Relaxed structures from a DFT study of Hacac adsorbed on Si-terminated IrSi(011) (axes b < a < c)

They can include metastable forms and reference structures, such as a clean host or a free molecule. Learned potentials proposed many of the starting structures, and made any amorphous part.

A slab (C5H8Ir48O2Si48), relaxed in rev-vdW-DF2 with the first 48 atoms held:
111
Lattice="13.176 0 0 -5.5698 11.9409 0 0 0 25" pbc="T T F"
Si 6.923 2.416 6
Si -0.296 2.818 6
Si 2.237 5.401 6
Si 8.194 5.803 6
Si -2.449 8.386 6
Si 3.507 8.788 6
Si 6.04 11.371 6
Si -1.179 11.774 6
Ir 0.398 0.6 6.788
Ir 4.62 2.107 6.788
Ir 8.888 3.585 6.788
Ir -0.066 5.092 6.788
Ir 4.201 6.571 6.788
Ir 8.423 8.078 6.788
Ir -0.485 9.556 6.788
Ir 3.737 11.063 6.788
Ir 6.696 0.194 7.05
Ir 10.963 1.672 7.05
Ir 2.009 3.179 7.05
Ir 6.277 4.657 7.05
Ir -2.677 6.164 7.05
Ir 1.59 7.643 7.05
Ir 5.812 9.15 7.05
Ir -3.096 10.628 7.05
Si 2.703 0.961 7.837
Si 8.66 1.364 7.837
Si 11.193 3.947 7.837
Si 3.973 4.349 7.837
Si 6.506 6.932 7.837
Si -0.713 7.334 7.837
Si 1.82 9.917 7.837
Si 7.777 10.319 7.837
Si 12.434 0.724 8.916
Si 5.215 1.126 8.916
Si 7.747 3.709 8.916
Si 0.528 4.111 8.916
Si 3.061 6.694 8.916
Si 9.018 7.096 8.916
Si -1.625 9.68 8.916
Si 4.331 10.082 8.916
Ir 10.131 0.415 9.704
Ir 1.222 1.894 9.704
Ir 5.444 3.401 9.704
Ir 9.712 4.879 9.704
Ir 0.758 6.386 9.704
Ir 5.025 7.864 9.704
Ir -3.929 9.371 9.704
Ir 0.339 10.849 9.704
Ir 7.525 1.503 9.911
Ir -1.375 2.973 9.907
Ir 2.837 4.487 9.912
Ir 7.108 5.948 9.899
Ir -1.849 7.476 9.907
Ir 2.427 8.944 9.909
Ir -2.254 11.93 9.909
Ir 6.64 10.463 9.956
Si 3.508 2.274 10.749
Si 9.509 2.646 10.739
Si -1.168 5.253 10.733
Si 4.819 5.633 10.736
Si 7.309 8.247 10.707
Si 0.131 8.62 10.74
Si 2.627 11.224 10.731
Si -4.513 11.594 10.724
Si 0.118 2.147 11.883
Si 6.131 2.477 11.883
Si 8.595 5.092 11.867
Si 1.457 5.474 11.883
Si 3.938 8.097 11.902
Si -3.249 8.483 11.896
Si -0.787 11.088 11.885
Si 5.243 11.45 11.867
Ir -2.532 6.25 12.549
Ir 6.841 0.269 12.583
Ir 10.983 1.847 12.582
Ir 2.162 3.268 12.609
Ir 6.287 4.804 12.57
Ir 1.614 7.813 12.583
Ir -3.087 10.789 12.621
Ir 7.996 7.281 12.69
Ir 5.958 9.264 12.678
Ir 7.487 11.819 12.718
Ir 4.19 1.334 12.8
Ir 8.375 2.872 12.804
Ir -0.491 4.33 12.804
Ir 3.698 5.86 12.789
Ir -1.004 8.839 12.804
Ir 3.305 10.296 12.792
Si 9.09 0.644 13.386
Si 1.842 1.034 13.415
Si 4.417 3.614 13.42
Si 10.354 4.04 13.408
Si -0.275 6.609 13.402
Si 0.97 10 13.412
Si 5.711 6.981 13.473
Si 8.224 9.572 13.536
C 6.166 9.256 14.874
O 7.615 9.402 15.147
H 5.797 11.359 15.228
C 5.672 7.893 15.346
H 4.589 7.86 15.523
H 4.374 10.308 15.489
C 5.466 10.381 15.609
H 7.948 8.073 15.933
H 6.333 4.886 16.14
C 6.424 7.001 16.141
O 7.704 7.171 16.354
H 4.774 5.678 16.52
C 5.858 5.732 16.668
H 5.714 10.319 16.685
H 6.102 5.634 17.736

A slab (C5H8Ir48O2Si48), relaxed in rev-vdW-DF2 with the first 48 atoms held:
111
Lattice="13.176 0 0 -5.5698 11.9409 0 0 0 25" pbc="T T F"
Si 6.923 2.416 6
Si -0.296 2.818 6
Si 2.237 5.401 6
Si 8.194 5.803 6
Si -2.449 8.386 6
Si 3.507 8.788 6
Si 6.04 11.371 6
Si -1.179 11.774 6
Ir 0.398 0.6 6.788
Ir 4.62 2.107 6.788
Ir 8.888 3.585 6.788
Ir -0.066 5.092 6.788
Ir 4.201 6.571 6.788
Ir 8.423 8.078 6.788
Ir -0.485 9.556 6.788
Ir 3.737 11.063 6.788
Ir 6.696 0.194 7.05
Ir 10.963 1.672 7.05
Ir 2.009 3.179 7.05
Ir 6.277 4.657 7.05
Ir -2.677 6.164 7.05
Ir 1.59 7.643 7.05
Ir 5.812 9.15 7.05
Ir -3.096 10.628 7.05
Si 2.703 0.961 7.837
Si 8.66 1.364 7.837
Si 11.193 3.947 7.837
Si 3.973 4.349 7.837
Si 6.506 6.932 7.837
Si -0.713 7.334 7.837
Si 1.82 9.917 7.837
Si 7.777 10.319 7.837
Si 12.434 0.724 8.916
Si 5.215 1.126 8.916
Si 7.747 3.709 8.916
Si 0.528 4.111 8.916
Si 3.061 6.694 8.916
Si 9.018 7.096 8.916
Si -1.625 9.68 8.916
Si 4.331 10.082 8.916
Ir 10.131 0.415 9.704
Ir 1.222 1.894 9.704
Ir 5.444 3.401 9.704
Ir 9.712 4.879 9.704
Ir 0.758 6.386 9.704
Ir 5.025 7.864 9.704
Ir -3.929 9.371 9.704
Ir 0.339 10.849 9.704
Ir 7.518 1.5 9.908
Ir -1.377 2.97 9.9
Ir 2.838 4.489 9.906
Ir 7.11 5.963 9.913
Ir -1.853 7.465 9.911
Ir 2.426 8.942 9.911
Ir -2.242 11.934 9.876
Ir 6.655 10.493 9.975
Si 3.51 2.269 10.721
Si 9.493 2.656 10.72
Si -1.175 5.246 10.73
Si 4.82 5.628 10.743
Si 7.311 8.232 10.75
Si 0.132 8.612 10.724
Si 2.614 11.222 10.73
Si -4.513 11.616 10.671
Si 0.093 2.057 11.908
Si 6.115 2.472 11.884
Si 8.57 5.098 11.883
Si 1.433 5.432 11.878
Si 3.883 8.063 11.888
Si -3.271 8.405 11.888
Si -0.792 11.042 11.861
Si 5.173 11.378 11.873
Ir -3.117 10.757 12.424
Ir 10.935 1.802 12.521
Ir 2.136 3.201 12.543
Ir 6.811 0.248 12.569
Ir 6.267 4.801 12.593
Ir -2.539 6.209 12.583
Ir 1.578 7.774 12.573
Ir 5.92 9.162 12.568
Ir 7.388 11.697 12.729
Ir 4.167 1.28 12.758
Ir 8.348 2.847 12.783
Ir -0.507 4.269 12.776
Ir 3.657 5.815 12.786
Ir 7.984 7.283 12.809
Ir -1.029 8.801 12.77
Ir 3.264 10.256 12.793
Si 9.049 0.609 13.398
Si 4.37 3.565 13.401
Si 10.333 3.995 13.391
Si -0.29 6.559 13.406
Si 5.629 6.984 13.436
Si 0.933 9.969 13.412
Si 1.876 0.943 13.458
Si 8.224 9.563 13.482
C -5.414 11.855 14.913
O 1.375 0.703 15.081
H 12.053 1.609 15.312
C 7.981 10.42 15.39
H 11.271 0.024 15.562
C 12.21 0.586 15.676
H 7.053 9.9 15.657
H -3.185 11.603 15.819
H -3.177 8.037 16
C -4.055 9.965 16.084
O -2.97 10.691 16.21
H 8.289 8.03 16.519
C -3.937 8.573 16.595
H 12.475 0.622 16.75
H -3.59 8.587 17.638

A slab (C5H8Ir48O2Si48), relaxed in rev-vdW-DF2 with the first 48 atoms held:
111
Lattice="13.176 0 0 -5.5698 11.9409 0 0 0 25" pbc="T T F"
Si 6.923 2.416 6
Si -0.296 2.818 6
Si 2.237 5.401 6
Si 8.194 5.803 6
Si -2.449 8.386 6
Si 3.507 8.788 6
Si 6.04 11.371 6
Si -1.179 11.774 6
Ir 0.398 0.6 6.788
Ir 4.62 2.107 6.788
Ir 8.888 3.585 6.788
Ir -0.066 5.092 6.788
Ir 4.201 6.571 6.788
Ir 8.423 8.078 6.788
Ir -0.485 9.556 6.788
Ir 3.737 11.063 6.788
Ir 6.696 0.194 7.05
Ir 10.963 1.672 7.05
Ir 2.009 3.179 7.05
Ir 6.277 4.657 7.05
Ir -2.677 6.164 7.05
Ir 1.59 7.643 7.05
Ir 5.812 9.15 7.05
Ir -3.096 10.628 7.05
Si 2.703 0.961 7.837
Si 8.66 1.364 7.837
Si 11.193 3.947 7.837
Si 3.973 4.349 7.837
Si 6.506 6.932 7.837
Si -0.713 7.334 7.837
Si 1.82 9.917 7.837
Si 7.777 10.319 7.837
Si 12.434 0.724 8.916
Si 5.215 1.126 8.916
Si 7.747 3.709 8.916
Si 0.528 4.111 8.916
Si 3.061 6.694 8.916
Si 9.018 7.096 8.916
Si -1.625 9.68 8.916
Si 4.331 10.082 8.916
Ir 10.131 0.415 9.704
Ir 1.222 1.894 9.704
Ir 5.444 3.401 9.704
Ir 9.712 4.879 9.704
Ir 0.758 6.386 9.704
Ir 5.025 7.864 9.704
Ir -3.929 9.371 9.704
Ir 0.339 10.849 9.704
Ir 7.518 1.5 9.908
Ir -1.376 2.969 9.9
Ir 2.837 4.489 9.904
Ir 7.109 5.96 9.912
Ir -1.853 7.465 9.911
Ir 2.425 8.941 9.911
Ir -2.244 11.935 9.883
Ir 6.651 10.488 9.966
Si 3.51 2.27 10.717
Si 9.495 2.654 10.72
Si -1.174 5.246 10.728
Si 4.819 5.628 10.742
Si 7.312 8.232 10.744
Si 0.132 8.611 10.726
Si 2.614 11.221 10.729
Si -4.516 11.616 10.673
Si 0.095 2.054 11.909
Si 6.115 2.469 11.883
Si 8.569 5.091 11.881
Si 1.432 5.433 11.876
Si 3.88 8.06 11.887
Si -3.271 8.406 11.889
Si -0.791 11.039 11.858
Si 5.173 11.377 11.87
Ir -3.111 10.752 12.444
Ir 10.937 1.8 12.523
Ir 2.138 3.204 12.536
Ir 6.812 0.246 12.571
Ir 6.265 4.797 12.59
Ir -2.54 6.207 12.577
Ir 1.577 7.773 12.576
Ir 5.92 9.16 12.565
Ir 7.391 11.693 12.715
Ir 4.167 1.28 12.752
Ir 8.35 2.844 12.783
Ir -0.507 4.267 12.772
Ir 3.657 5.813 12.787
Ir 7.981 7.275 12.798
Ir -1.025 8.799 12.774
Ir 3.266 10.254 12.792
Si 9.053 0.606 13.398
Si 4.37 3.562 13.403
Si 10.334 3.993 13.391
Si -0.292 6.555 13.406
Si 5.629 6.981 13.432
Si 0.937 9.968 13.413
Si 1.874 0.956 13.469
Si 8.202 9.554 13.478
H -2.699 10.819 14.782
C -5.347 11.822 14.901
O 1.362 0.723 15.064
H 12.012 1.481 15.314
C 8.099 10.38 15.386
H 5.751 11.789 15.533
C 12.224 0.463 15.664
O -2.687 10.307 15.666
H 7.198 9.927 15.815
C -3.889 9.887 15.975
H -3.522 7.825 16.299
H 12.483 0.498 16.738
C -3.894 8.695 16.869
H 8.282 8.472 17.256
H -3.195 8.855 17.703

A slab (C5H8Ir48O2Si48), relaxed in rev-vdW-DF2 with the first 48 atoms held:
111
Lattice="13.176 0 0 -5.5698 11.9409 0 0 0 25" pbc="T T F"
Si 6.923 2.416 6
Si -0.296 2.818 6
Si 2.237 5.401 6
Si 8.194 5.803 6
Si -2.449 8.386 6
Si 3.507 8.788 6
Si 6.04 11.371 6
Si -1.179 11.774 6
Ir 0.398 0.6 6.788
Ir 4.62 2.107 6.788
Ir 8.888 3.585 6.788
Ir -0.066 5.092 6.788
Ir 4.201 6.571 6.788
Ir 8.423 8.078 6.788
Ir -0.485 9.556 6.788
Ir 3.737 11.063 6.788
Ir 6.696 0.194 7.05
Ir 10.963 1.672 7.05
Ir 2.009 3.179 7.05
Ir 6.277 4.657 7.05
Ir -2.677 6.164 7.05
Ir 1.59 7.643 7.05
Ir 5.812 9.15 7.05
Ir -3.096 10.628 7.05
Si 2.703 0.961 7.837
Si 8.66 1.364 7.837
Si 11.193 3.947 7.837
Si 3.973 4.349 7.837
Si 6.506 6.932 7.837
Si -0.713 7.334 7.837
Si 1.82 9.917 7.837
Si 7.777 10.319 7.837
Si 12.434 0.724 8.916
Si 5.215 1.126 8.916
Si 7.747 3.709 8.916
Si 0.528 4.111 8.916
Si 3.061 6.694 8.916
Si 9.018 7.096 8.916
Si -1.625 9.68 8.916
Si 4.331 10.082 8.916
Ir 10.131 0.415 9.704
Ir 1.222 1.894 9.704
Ir 5.444 3.401 9.704
Ir 9.712 4.879 9.704
Ir 0.758 6.386 9.704
Ir 5.025 7.864 9.704
Ir -3.929 9.371 9.704
Ir 0.339 10.849 9.704
Ir 2.831 4.483 9.899
Ir 7.113 5.953 9.902
Ir -1.851 7.481 9.898
Ir 2.418 8.934 9.905
Ir 6.637 10.458 9.9
Ir -2.265 11.923 9.91
Ir 7.547 1.536 9.965
Ir -1.372 2.973 9.95
Si 3.506 2.264 10.723
Si -1.19 5.282 10.697
Si 4.803 5.636 10.722
Si 7.317 8.238 10.709
Si 0.13 8.615 10.748
Si 2.628 11.224 10.709
Si -4.56 11.597 10.732
Si 9.532 2.66 10.763
Si 0.075 2.081 11.862
Si 6.074 2.438 11.865
Si 8.599 5.053 11.906
Si 1.448 5.474 11.872
Si 3.877 8.066 11.868
Si -3.25 8.442 11.873
Si -0.814 11.052 11.885
Si 5.209 11.437 11.887
Ir 6.82 0.218 12.534
Ir 2.135 3.238 12.544
Ir 6.246 4.801 12.524
Ir -2.535 6.225 12.545
Ir 5.948 9.207 12.531
Ir 10.935 1.824 12.649
Ir 1.579 7.791 12.602
Ir -3.115 10.772 12.591
Ir -0.498 4.278 12.692
Ir 3.283 10.246 12.731
Ir 4.162 1.309 12.785
Ir 8.254 2.818 12.804
Ir 3.665 5.838 12.798
Ir 7.982 7.266 12.754
Ir -1.025 8.817 12.795
Ir 7.461 11.799 12.782
Si 1.835 1.026 13.397
Si 4.373 3.596 13.399
Si -0.301 6.554 13.405
Si 5.646 7.005 13.372
Si 8.188 9.545 13.4
Si 0.951 9.982 13.424
Si 9.053 0.548 13.505
Si 10.431 4.042 13.522
C 10.596 1.821 14.838
H 8.504 5.54 14.929
C 8.495 3.353 15.037
O 9.612 0.752 15.094
C 10.002 3.212 15.181
H 12.253 0.538 15.371
H 6.93 4.806 15.361
H -0.572 2.289 15.48
C 8.017 4.72 15.476
C 11.835 1.518 15.644
H 8.203 1.578 15.698
O 7.684 2.422 15.654
H 10.356 3.591 16.158
H 8.264 4.821 16.548
H 11.57 1.498 16.717

A slab (C5H8Ir48O2Si48), relaxed in rev-vdW-DF2 with the first 48 atoms held:
111
Lattice="13.176 0 0 -5.5698 11.9409 0 0 0 25" pbc="T T F"
Si 6.923 2.416 6
Si -0.296 2.818 6
Si 2.237 5.401 6
Si 8.194 5.803 6
Si -2.449 8.386 6
Si 3.507 8.788 6
Si 6.04 11.371 6
Si -1.179 11.774 6
Ir 0.398 0.6 6.788
Ir 4.62 2.107 6.788
Ir 8.888 3.585 6.788
Ir -0.066 5.092 6.788
Ir 4.201 6.571 6.788
Ir 8.423 8.078 6.788
Ir -0.485 9.556 6.788
Ir 3.737 11.063 6.788
Ir 6.696 0.194 7.05
Ir 10.963 1.672 7.05
Ir 2.009 3.179 7.05
Ir 6.277 4.657 7.05
Ir -2.677 6.164 7.05
Ir 1.59 7.643 7.05
Ir 5.812 9.15 7.05
Ir -3.096 10.628 7.05
Si 2.703 0.961 7.837
Si 8.66 1.364 7.837
Si 11.193 3.947 7.837
Si 3.973 4.349 7.837
Si 6.506 6.932 7.837
Si -0.713 7.334 7.837
Si 1.82 9.917 7.837
Si 7.777 10.319 7.837
Si 12.434 0.724 8.916
Si 5.215 1.126 8.916
Si 7.747 3.709 8.916
Si 0.528 4.111 8.916
Si 3.061 6.694 8.916
Si 9.018 7.096 8.916
Si -1.625 9.68 8.916
Si 4.331 10.082 8.916
Ir 10.131 0.415 9.704
Ir 1.222 1.894 9.704
Ir 5.444 3.401 9.704
Ir 9.712 4.879 9.704
Ir 0.758 6.386 9.704
Ir 5.025 7.864 9.704
Ir -3.929 9.371 9.704
Ir 0.339 10.849 9.704
Ir -1.371 2.976 9.909
Ir 2.838 4.489 9.912
Ir 7.115 5.959 9.909
Ir -1.851 7.469 9.909
Ir 2.423 8.938 9.906
Ir 6.641 10.46 9.909
Ir -2.256 11.929 9.906
Ir 7.522 1.509 9.961
Si 3.511 2.269 10.734
Si 9.542 2.642 10.727
Si 4.824 5.631 10.739
Si 7.322 8.238 10.739
Si 0.13 8.622 10.742
Si 2.609 11.24 10.709
Si -4.553 11.607 10.736
Si -1.175 5.258 10.752
Si 0.105 2.143 11.884
Si 6.134 2.49 11.873
Si 8.61 5.131 11.885
Si 1.449 5.474 11.886
Si 3.916 8.081 11.867
Si -3.224 8.461 11.881
Si -0.728 11.085 11.908
Si 5.257 11.466 11.882
Ir 10.988 1.842 12.612
Ir 2.16 3.264 12.591
Ir 6.301 4.831 12.586
Ir -2.52 6.255 12.608
Ir 1.605 7.812 12.576
Ir 5.965 9.239 12.563
Ir -3.067 10.805 12.568
Ir 6.835 0.299 12.72
Ir 8.376 2.862 12.735
Ir 3.312 10.274 12.682
Ir 4.191 1.346 12.79
Ir -0.488 4.331 12.809
Ir 3.693 5.863 12.803
Ir 8.007 7.317 12.808
Ir -0.986 8.854 12.791
Ir 7.493 11.828 12.806
Si 1.855 1.051 13.408
Si 4.41 3.631 13.395
Si 10.34 4.024 13.417
Si -0.263 6.614 13.422
Si 5.674 7.026 13.408
Si 8.225 9.599 13.402
Si 9.128 0.602 13.483
Si 1.021 9.968 13.539
C 6.877 0.048 14.91
O 1.114 10.541 15.156
H 4.795 0.488 15.314
C 8.266 0.481 15.394
H 5.905 1.871 15.554
C 5.794 0.784 15.672
H 8.328 1.543 15.659
H 2.466 10.118 15.889
C 3.591 11.599 16.112
H 5.708 11.606 16.051
O 3.393 10.313 16.267
H 10.565 1.242 16.494
C 10.468 0.157 16.616
H 5.865 0.531 16.747
H 5.019 11.821 17.674
